Relaxed crystal structures

Al2Zr5N8 (P-3m1), relaxed in r2SCAN:
{"group": "P-3m1", "cell": {"a": 3.338, "c": 18.108}, "sites": [["Zr", "1a", 0, 0, 0], ["N", "2d", "1/3", "2/3", 0.0739], ["Zr", "2d", "2/3", "1/3", 0.1439], ["N", "2c", 0, 0, 0.2085], ["Zr", "2d", "1/3", "2/3", 0.3015], ["N", "2d", "2/3", "1/3", 0.3339], ["Al", "2d", "2/3", "1/3", 0.4443], ["N", "2d", "1/3", "2/3", 0.4425]]}

Al2Zr5N7 (P3m1), relaxed in r2SCAN:
{"group": "P3m1", "cell": {"a": 3.2, "c": 18.575}, "sites": [["N", "1a", 0, 0, 0], ["Al", "1b", "1/3", "2/3", 0.0374], ["N", "1b", "1/3", "2/3", 0.1369], ["Al", "1c", "2/3", "1/3", 0.172], ["N", "1c", "2/3", "1/3", 0.2706], ["Zr", "1a", 0, 0, 0.3308], ["N", "1b", "1/3", "2/3", 0.4038], ["Zr", "1c", "2/3", "1/3", 0.4773], ["N", "1a", 0, 0, 0.5494], ["Zr", "1b", "1/3", "2/3", 0.621], ["N", "1c", "2/3", "1/3", 0.6936], ["Zr", "1a", 0, 0, 0.7665], ["N", "1b", "1/3", "2/3", 0.8359], ["Zr", "1c", "2/3", "1/3", 0.9072]]}

Al3Zr10N16 (R-3m), relaxed in r2SCAN:
{"group": "R-3m", "cell": {"a": 6.355, "c": 30.865}, "sites": [["Zr", "3a", 0, 0, 0], ["Zr", "18h", 0.171, 0.829, 0.0795], ["Zr", "9d", 0.5, 0, 0.5], ["Al", "3b", 0, 0, 0.5], ["Al", "6c", 0, 0, 0.31], ["N", "6c", 0, 0, 0.3749], ["N", "18h", 0.8376, 0.1624, 0.043], ["N", "6c", 0, 0, 0.1246], ["N", "18h", 0.4881, 0.5119, 0.1283]]}

MgAl2Zr6N9 (R3m), relaxed in r2SCAN:
{"group": "R3m", "cell": {"a": 3.219, "c": 71.294}, "sites": [["N", "3a", 0, 0, 0], ["Mg", "3a", 0, 0, 0.6819], ["N", "3a", 0, 0, 0.7102], ["Al", "3a", 0, 0, 0.0512], ["N", "3a", 0, 0, 0.0779], ["Al", "3a", 0, 0, 0.752], ["N", "3a", 0, 0, 0.7788], ["Zr", "3a", 0, 0, 0.4601], ["N", "3a", 0, 0, 0.1464], ["Zr", "3a", 0, 0, 0.8321], ["N", "3a", 0, 0, 0.5173], ["Zr", "3a", 0, 0, 0.2027], ["N", "3a", 0, 0, 0.8879], ["Zr", "3a", 0, 0, 0.5732], ["N", "3a", 0, 0, 0.2586], ["Zr", "3a", 0, 0, 0.9442], ["N", "3a", 0, 0, 0.6295], ["Zr", "3a", 0, 0, 0.3143]]}

ZnAl2Zr6N9 (R3m), relaxed in r2SCAN:
{"group": "R3m", "cell": {"a": 3.217, "c": 70.946}, "sites": [["N", "3a", 0, 0, 0], ["Zn", "3a", 0, 0, 0.6817], ["N", "3a", 0, 0, 0.7091], ["Al", "3a", 0, 0, 0.05], ["N", "3a", 0, 0, 0.0767], ["Al", "3a", 0, 0, 0.7512], ["N", "3a", 0, 0, 0.7779], ["Zr", "3a", 0, 0, 0.4595], ["N", "3a", 0, 0, 0.1457], ["Zr", "3a", 0, 0, 0.8315], ["N", "3a", 0, 0, 0.5169], ["Zr", "3a", 0, 0, 0.2024], ["N", "3a", 0, 0, 0.8877], ["Zr", "3a", 0, 0, 0.5731], ["N", "3a", 0, 0, 0.2586], ["Zr", "3a", 0, 0, 0.9443], ["N", "3a", 0, 0, 0.6299], ["Zr", "3a", 0, 0, 0.3146]]}

ZnAl2Zr7N11 (P31m), relaxed in r2SCAN:
{"group": "P31m", "cell": {"a": 5.579, "c": 28.626}, "sites": [["N", "3c", 0.3575, 0, 0], ["Zn", "3c", 0.6944, 0, 0.0343], ["N", "3c", 0.6689, 0, 0.1027], ["Al", "3c", 0.3344, 0, 0.1207], ["N", "3c", 0.3337, 0, 0.1882], ["Al", "1a", 0, 0, 0.2071], ["Al", "2b", "1/3", "2/3", 0.2073], ["N", "1a", 0, 0, 0.2737], ["N", "2b", "1/3", "2/3", 0.2732], ["Zr", "3c", 0.3321, 0, 0.3085], ["N", "3c", 0.638, 0, 0.3567], ["Zr", "2b", "1/3", "2/3", 0.4034], ["N", "3c", 0.3517, 0, 0.4509], ["Zr", "3c", 0.6779, 0, 0.4951], ["N", "1a", 0, 0, 0.5418], ["N", "2b", "1/3", "2/3", 0.5418], ["Zr", "3c", 0.3218, 0, 0.5885], ["N", "3c", 0.65, 0, 0.6321], ["Zr", "2b", "1/3", "2/3", 0.68], ["N", "3c", 0.3485, 0, 0.7266], ["Zr", "3c", 0.6785, 0, 0.7703], ["N", "1a", 0, 0, 0.8188], ["N", "2b", "1/3", "2/3", 0.8179], ["Zr", "3c", 0.3252, 0, 0.8648], ["N", "3c", 0.6466, 0, 0.9066], ["Zr", "2b", "1/3", "2/3", 0.96]]}

Al3Zr7N11 (P31m), relaxed in r2SCAN:
{"group": "P31m", "cell": {"a": 5.548, "c": 28.656}, "sites": [["N", "3c", 0.347, 0, 0], ["Al", "3c", 0.6779, 0, 0.0227], ["N", "3c", 0.6695, 0, 0.088], ["Al", "3c", 0.3344, 0, 0.1087], ["N", "3c", 0.3338, 0, 0.1745], ["Al", "1a", 0, 0, 0.1955], ["Al", "2b", "1/3", "2/3", 0.1959], ["N", "1a", 0, 0, 0.2605], ["N", "2b", "1/3", "2/3", 0.2606], ["Zr", "3c", 0.3308, 0, 0.2977], ["N", "3c", 0.643, 0, 0.3443], ["Zr", "2b", "1/3", "2/3", 0.3922], ["N", "3c", 0.3491, 0, 0.439], ["Zr", "3c", 0.6779, 0, 0.4833], ["N", "1a", 0, 0, 0.5304], ["N", "2b", "1/3", "2/3", 0.5303], ["Zr", "3c", 0.322, 0, 0.5775], ["N", "3c", 0.6533, 0, 0.621], ["Zr", "2b", "1/3", "2/3", 0.6683], ["N", "3c", 0.3478, 0, 0.7162], ["Zr", "3c", 0.678, 0, 0.7596], ["N", "1a", 0, 0, 0.8053], ["N", "2b", "1/3", "2/3", 0.806], ["Zr", "3c", 0.3181, 0, 0.8543], ["N", "3c", 0.6569, 0, 0.8992], ["Zr", "2b", "1/3", "2/3", 0.9404]]}

ZnAl2Zr7N11 (Cm), relaxed in r2SCAN:
{"group": "Cm", "cell": {"a": 5.57, "b": 9.637, "c": 28.742, "beta": 90.08}, "sites": [["N", "2a", 0.3333, 0, 0], ["N", "4b", 0.3336, 0.3333, -0.0013], ["Zn", "2a", 0.6701, 0, 0.0363], ["Zn", "4b", 0.6657, 0.3316, 0.0363], ["N", "2a", 0.6679, 0, 0.1037], ["N", "4b", 0.6674, 0.3332, 0.1037], ["Al", "2a", 0.3345, 0, 0.1226], ["Al", "4b", 0.3344, 0.3333, 0.1228], ["N", "2a", 0.3351, 0, 0.189], ["N", "4b", 0.335, 0.3334, 0.1891], ["Al", "2a", 0.0022, 0, 0.2092], ["Al", "4b", 0.0019, 0.3333, 0.2092], ["N", "2a", 0.0031, 0, 0.2745], ["N", "4b", 0.0022, 0.3332, 0.2745], ["Zr", "2a", 0.3365, 0, 0.311], ["Zr", "4b", 0.3356, 0.3336, 0.3109], ["N", "2a", 0.6698, 0, 0.3581], ["N", "4b", 0.6695, 0.3331, 0.3595], ["Zr", "2a", -0.0066, 0, 0.4073], ["Zr", "4b", 0.0082, 0.3382, 0.4072], ["N", "2a", 0.3243, 0, 0.4501], ["N", "4b", 0.3434, 0.3269, 0.4502], ["Zr", "4b", 0.6709, 0.3328, 0.4968], ["N", "2a", 0.0193, 0, 0.5446], ["N", "4b", -0.0052, 0.3252, 0.5453], ["Zr", "2a", 0.3369, 0, 0.5884], ["Zr", "4b", 0.336, 0.3396, 0.5885], ["N", "2a", 0.6528, 0, 0.6332], ["N", "4b", 0.6795, 0.3244, 0.6326], ["Zr", "4b", 0.0022, 0.333, 0.6803], ["N", "2a", 0.3516, 0, 0.7269], ["N", "4b", 0.3251, 0.3246, 0.7277], ["Zr", "2a", 0.6675, 0, 0.7718], ["Zr", "4b", 0.6681, 0.3402, 0.7719], ["N", "2a", -0.0125, 0, 0.8162], ["N", "4b", 0.0089, 0.3264, 0.8154], ["Zr", "4b", 0.3331, 0.3337, 0.8621], ["N", "2a", 0.6798, 0, 0.9113], ["N", "4b", 0.6604, 0.3273, 0.9114], ["Zr", "2a", 0.0078, 0, 0.9533], ["Zr", "4b", -0.0024, 0.3371, 0.953]]}

Zn2Al7Zr21N33 (Cm), relaxed in r2SCAN:
{"group": "Cm", "cell": {"a": 5.563, "b": 9.627, "c": 28.712, "beta": 90.02}, "sites": [["N", "2a", 0.353, 0, 0.001], ["N", "4b", 0.3203, 0.3441, -0.0008], ["Al", "2a", 0.6675, 0, 0.0305], ["Zn", "4b", 0.6625, 0.3312, 0.0322], ["N", "2a", 0.6666, 0, 0.0954], ["N", "4b", 0.6654, 0.3331, 0.0998], ["Al", "2a", 0.3312, 0, 0.1179], ["Al", "4b", 0.3332, 0.3327, 0.1182], ["N", "2a", 0.3346, 0, 0.1841], ["N", "4b", 0.3319, 0.3342, 0.1843], ["Al", "2a", 0.0002, 0, 0.2048], ["Al", "4b", -0.0007, 0.3332, 0.2048], ["N", "2a", 0.0008, 0, 0.2699], ["N", "4b", -0.0004, 0.333, 0.2699], ["Zr", "2a", 0.3341, 0, 0.3069], ["Zr", "4b", 0.3333, 0.3337, 0.3067], ["N", "2a", 0.6668, 0, 0.3539], ["N", "4b", 0.6666, 0.3333, 0.3552], ["Zr", "2a", -0.0096, 0, 0.403], ["Zr", "4b", 0.0049, 0.338, 0.403], ["N", "2a", 0.3208, 0, 0.4461], ["N", "4b", 0.3406, 0.3268, 0.4462], ["Zr", "4b", 0.6676, 0.3329, 0.4929], ["N", "2a", 0.0159, 0, 0.5404], ["N", "4b", -0.009, 0.3251, 0.5414], ["Zr", "2a", 0.333, 0, 0.5847], ["Zr", "4b", 0.3326, 0.3396, 0.5848], ["N", "2a", 0.6498, 0, 0.6296], ["N", "4b", 0.6752, 0.3248, 0.629], ["Zr", "4b", -0.0019, 0.3329, 0.6765], ["N", "2a", 0.3475, 0, 0.7235], ["N", "4b", 0.3205, 0.3241, 0.7243], ["Zr", "2a", 0.6617, 0, 0.769], ["Zr", "4b", 0.6638, 0.3395, 0.7687], ["N", "2a", -0.0164, 0, 0.812], ["N", "4b", 0.0032, 0.3266, 0.8112], ["Zr", "4b", 0.3291, 0.3327, 0.86], ["N", "2a", 0.6717, 0, 0.9077], ["N", "4b", 0.6581, 0.3287, 0.9074], ["Zr", "2a", 0.0097, 0, 0.9484], ["Zr", "4b", -0.011, 0.3383, 0.9483]]}

MgAl2Zr7N11 (Cm), relaxed in r2SCAN:
{"group": "Cm", "cell": {"a": 5.571, "b": 9.638, "c": 28.891, "beta": 90.07}, "sites": [["N", "2a", 0.3333, 0, 0], ["N", "4b", 0.3337, 0.3333, -0.0012], ["Mg", "2a", 0.6694, 0, 0.0371], ["Mg", "4b", 0.6661, 0.3321, 0.0371], ["N", "2a", 0.6679, 0, 0.1069], ["N", "4b", 0.6675, 0.3332, 0.1069], ["Al", "2a", 0.3345, 0, 0.1261], ["Al", "4b", 0.3345, 0.3333, 0.1262], ["N", "2a", 0.3352, 0, 0.1926], ["N", "4b", 0.3351, 0.3334, 0.1927], ["Al", "2a", 0.0022, 0, 0.212], ["Al", "4b", 0.0019, 0.3334, 0.212], ["N", "2a", 0.0032, 0, 0.2774], ["N", "4b", 0.0024, 0.3332, 0.2774], ["Zr", "2a", 0.3366, 0, 0.3132], ["Zr", "4b", 0.3359, 0.3336, 0.3131], ["N", "2a", 0.6699, 0, 0.3605], ["N", "4b", 0.6696, 0.3332, 0.3618], ["Zr", "2a", -0.0062, 0, 0.4093], ["Zr", "4b", 0.0082, 0.3381, 0.4092], ["N", "2a", 0.3244, 0, 0.4518], ["N", "4b", 0.3435, 0.3269, 0.4519], ["Zr", "4b", 0.6709, 0.3328, 0.4984], ["N", "2a", 0.0193, 0, 0.5458], ["N", "4b", -0.0052, 0.3252, 0.5466], ["Zr", "2a", 0.3368, 0, 0.5895], ["Zr", "4b", 0.336, 0.3396, 0.5895], ["N", "2a", 0.6533, 0, 0.634], ["N", "4b", 0.6793, 0.3246, 0.6335], ["Zr", "4b", 0.0023, 0.3329, 0.6807], ["N", "2a", 0.3514, 0, 0.7274], ["N", "4b", 0.3253, 0.3246, 0.7281], ["Zr", "2a", 0.6678, 0, 0.7718], ["Zr", "4b", 0.6683, 0.3399, 0.7719], ["N", "2a", -0.0134, 0, 0.8158], ["N", "4b", 0.0092, 0.3259, 0.815], ["Zr", "4b", 0.333, 0.3335, 0.8623], ["N", "2a", 0.6798, 0, 0.9102], ["N", "4b", 0.6602, 0.3271, 0.9103], ["Zr", "2a", 0.0077, 0, 0.9523], ["Zr", "4b", -0.0028, 0.3372, 0.9521]]}

ZnAl2Zr7N11 (Pm), relaxed in r2SCAN:
{"group": "Pm", "cell": {"a": 5.582, "b": 3.225, "c": 28.734, "beta": 91.11}, "sites": [["N", "1a", 0.3333, 0, 0], ["N", "1b", 0.8445, 0.5, -0.0028], ["Zn", "1a", 0.6858, 0, 0.036], ["Zn", "1b", 0.1695, 0.5, 0.0355], ["N", "1a", 0.6843, 0, 0.1033], ["N", "1b", 0.1825, 0.5, 0.1034], ["Al", "1a", 0.3509, 0, 0.1218], ["Al", "1b", 0.8528, 0.5, 0.1224], ["N", "1a", 0.3585, 0, 0.1885], ["N", "1b", 0.8582, 0.5, 0.1887], ["Al", "1a", 0.0273, 0, 0.2085], ["Al", "1b", 0.5266, 0.5, 0.2085], ["N", "1a", 0.0336, 0, 0.2739], ["N", "1b", 0.533, 0.5, 0.2739], ["Zr", "1a", 0.3699, 0, 0.3101], ["Zr", "1b", 0.8696, 0.5, 0.3101], ["N", "1a", 0.7091, 0, 0.358], ["N", "1b", 0.2078, 0.5, 0.3582], ["Zr", "1a", 0.0492, 0, 0.4056], ["Zr", "1b", 0.5457, 0.5, 0.4051], ["N", "1a", 0.3784, 0, 0.4528], ["N", "1b", 0.8921, 0.5, 0.4514], ["Zr", "1a", 0.7164, 0, 0.4957], ["Zr", "1b", 0.2293, 0.5, 0.5033], ["N", "1a", 0.0389, 0, 0.5424], ["N", "1b", 0.5766, 0.5, 0.5361], ["Zr", "1b", 0.8717, 0.5, 0.5888], ["N", "1a", 0.7087, 0, 0.6349], ["N", "1b", 0.1716, 0.5, 0.6416], ["Zr", "1a", 0.0345, 0, 0.6805], ["Zr", "1b", 0.5248, 0.5, 0.675], ["N", "1a", 0.3738, 0, 0.7252], ["N", "1b", 0.8544, 0.5, 0.7269], ["Zr", "1a", 0.7039, 0, 0.7771], ["Zr", "1b", 0.1944, 0.5, 0.7716], ["N", "1a", 0.0573, 0, 0.8112], ["N", "1b", 0.5224, 0.5, 0.8172], ["Zr", "1a", 0.3562, 0, 0.8624], ["N", "1a", 0.6464, 0, 0.9172], ["N", "1b", 0.1853, 0.5, 0.9101], ["Zr", "1a", -0.008, 0, 0.9463], ["Zr", "1b", 0.5034, 0.5, 0.9578]]}

MgAl2Zr7N11 (Cm), relaxed in PBEsol:
{"group": "Cm", "cell": {"a": 5.543, "b": 9.591, "c": 28.768, "beta": 93.77}, "sites": [["N", "2a", 0.3333, 0, 0], ["N", "4b", 0.333, 0.3334, -0.0013], ["Mg", "2a", 0.6817, 0, 0.0373], ["Mg", "4b", 0.6784, 0.3322, 0.0373], ["N", "2a", 0.7035, 0, 0.108], ["N", "4b", 0.7032, 0.3332, 0.108], ["Al", "2a", 0.0433, 0, 0.1274], ["Al", "4b", 0.043, 0.3334, 0.1274], ["N", "2a", 0.0658, 0, 0.1938], ["N", "4b", 0.0657, 0.3334, 0.1938], ["Al", "2a", 0.739, 0, 0.2125], ["Al", "4b", 0.7389, 0.3333, 0.2125], ["N", "2a", 0.7618, 0, 0.2786], ["N", "4b", 0.7613, 0.3332, 0.2786], ["Zr", "2a", 0.1072, 0, 0.3144], ["Zr", "4b", 0.1068, 0.3335, 0.3145], ["N", "2a", 0.4564, 0, 0.362], ["N", "4b", 0.4567, 0.3334, 0.3631], ["Zr", "2a", 0.7975, 0, 0.4101], ["Zr", "4b", 0.8098, 0.3378, 0.4102], ["N", "2a", 0.142, 0, 0.4531], ["N", "4b", 0.1598, 0.3276, 0.4531], ["Zr", "4b", 0.503, 0.3333, 0.4996], ["N", "2a", 0.8655, 0, 0.5463], ["N", "4b", 0.843, 0.326, 0.5472], ["Zr", "2a", 0.1987, 0, 0.5906], ["Zr", "4b", 0.1985, 0.3396, 0.5905], ["N", "2a", 0.5319, 0, 0.6349], ["N", "4b", 0.5548, 0.3259, 0.6343], ["Zr", "4b", 0.8947, 0.3328, 0.6814], ["N", "2a", 0.2577, 0, 0.7277], ["N", "4b", 0.2345, 0.3255, 0.7285], ["Zr", "2a", 0.5903, 0, 0.7725], ["Zr", "4b", 0.5914, 0.3398, 0.7724], ["N", "2a", 0.9261, 0, 0.8163], ["N", "4b", 0.9453, 0.327, 0.8155], ["Zr", "4b", 0.2865, 0.3331, 0.8625], ["N", "2a", 0.6472, 0, 0.9101], ["N", "4b", 0.6306, 0.328, 0.9101], ["Zr", "2a", 0.9912, 0, 0.9522], ["Zr", "4b", 0.9805, 0.337, 0.9521]]}
